Relaxed surfaces of Ba2Zr7O16 (R-3)

Miller indices refer to the conventional cell with roughly a = 6.6 Å, c = 27.5 Å. A slab's termination, or an adsorbate's site, needn't be the most stable one. Unless it was free, the lattice is the bulk crystal's, which may come from another functional.

A (02-27) slab (10 Ba, 80 O and 35 Zr atoms), relaxed in r2SCAN+rVV10 with the first 47 atoms held:
125
Lattice="6.4617 0 0 3.2308 22.3149 0 0 0 27.9428" pbc="T T F"
O 1.821 6.456 11.849
Zr 5.285 3.768 11.876
Zr 4.086 6.967 12.114
O 7.35 9.399 12.061
O 4.068 20.446 12.214
O 1.725 0.969 12.438
Ba 3.231 10.621 12.465
O 6.462 13.88 12.517
O 0.973 3.924 12.633
Zr 7.661 17.681 12.729
O 5.613 16.962 12.752
Zr 8.493 14.155 12.944
O 4.079 14.873 12.922
O 5.489 5.596 13.04
O 4.737 8.551 13.236
O 3.231 17.955 13.157
Ba 6.462 21.214 13.209
O 5.625 11.389 13.46
O 5.574 0.121 13.613
Zr 2.376 2.553 13.56
O 4.641 3.064 13.825
Zr 1.177 5.752 13.798
O 3.231 6.269 13.926
Zr 6.462 9.52 13.971
O 3.231 12.771 14.017
Zr 5.285 13.288 14.145
O 8.283 15.976 14.118
O 7.35 18.92 14.33
Zr 4.086 16.488 14.383
O 7.298 7.651 14.483
O 1.725 10.489 14.707
Ba 3.231 20.141 14.734
O 3.231 1.085 14.786
O 7.434 13.444 14.902
O 2.382 4.167 15.021
Zr 4.43 4.886 14.998
Zr 5.263 1.36 15.213
O 0.848 2.079 15.191
O 5.489 15.116 15.309
O 6.462 5.161 15.426
Ba 3.231 8.42 15.477
O 4.737 18.072 15.505
O 5.625 20.909 15.729
Zr 2.376 12.073 15.829
O 5.574 9.641 15.882
O 4.641 12.585 16.094
Zr 7.639 15.272 16.067
O 5.424 4.493 7.702
O 3.48 17.028 7.926
O 4.662 7.528 8.154
Ba 6.489 2.418 8.453
O 7.321 18.076 8.492
Zr 5.251 17.317 8.687
O 2.459 14.546 8.85
Zr 5.557 5.813 8.999
O 2.225 3.314 9.144
O 1.14 6.356 9.285
Zr 4.752 8.948 9.39
O 6.705 9.489 9.36
O 6.46 15.857 9.387
Zr 8.58 16.484 9.351
O 4.036 11.044 9.509
Zr 3.382 12.996 9.628
O 5.166 19.11 9.606
O 0.913 0.195 9.796
Zr 7.27 19.538 9.972
Ba 3.176 1.209 10.137
O 6.403 4.288 10.268
O 5.007 13.705 10.295
O 4.221 16.682 10.418
Zr 1.174 8.028 10.509
Zr 1.984 4.622 10.551
O 4.066 5.41 10.609
O 7.911 21.315 10.573
O 5.612 7.551 10.75
O 3.215 8.491 10.742
Ba 6.504 11.628 10.846
O 8.715 18.351 10.773
O 5.535 1.861 11.164
O 2.333 12.857 11.305
Zr 5.723 15.372 11.312
Zr 0.047 0.078 11.51
O 7.866 15.843 11.502
Zr 4.377 18.579 11.575
O 6.453 19.084 11.742
O 3.228 3.291 11.762
O 3.233 15.749 16.181
O 3.239 22.271 16.201
Zr 2.085 0.461 16.368
O 5.058 3.197 16.44
Zr 6.415 18.962 16.433
Zr 0.739 3.669 16.631
O 4.129 6.183 16.638
O 7.388 17.18 16.779
Ba 6.42 7.412 17.096
O 4.209 0.689 17.17
O 3.247 10.549 17.2
O 7.311 11.49 17.193
O 2.395 13.63 17.334
Zr 5.288 11.013 17.433
Zr 4.478 14.419 17.392
O 8.243 20.04 17.37
O 2.241 2.359 17.524
O 1.455 5.335 17.647
O 6.52 14.752 17.675
Ba 3.285 17.832 17.805
Zr 8.884 21.817 17.971
O 5.548 18.846 18.147
Zr 3.08 6.044 18.315
O 4.527 22.246 18.337
O 2.425 7.997 18.434
Zr 4.344 2.557 18.592
O 6.463 3.184 18.556
O 6.219 9.552 18.583
Zr 1.709 10.092 18.552
O 5.321 12.684 18.657
O 4.237 15.727 18.798
Zr 7.367 13.227 18.944
O 4.003 4.494 19.093
Zr 1.211 1.724 19.256
O 5.603 0.964 19.451
Ba 6.434 16.623 19.49
O 1.8 11.513 19.788
O 2.982 2.012 20.017
O 7.499 14.547 20.241
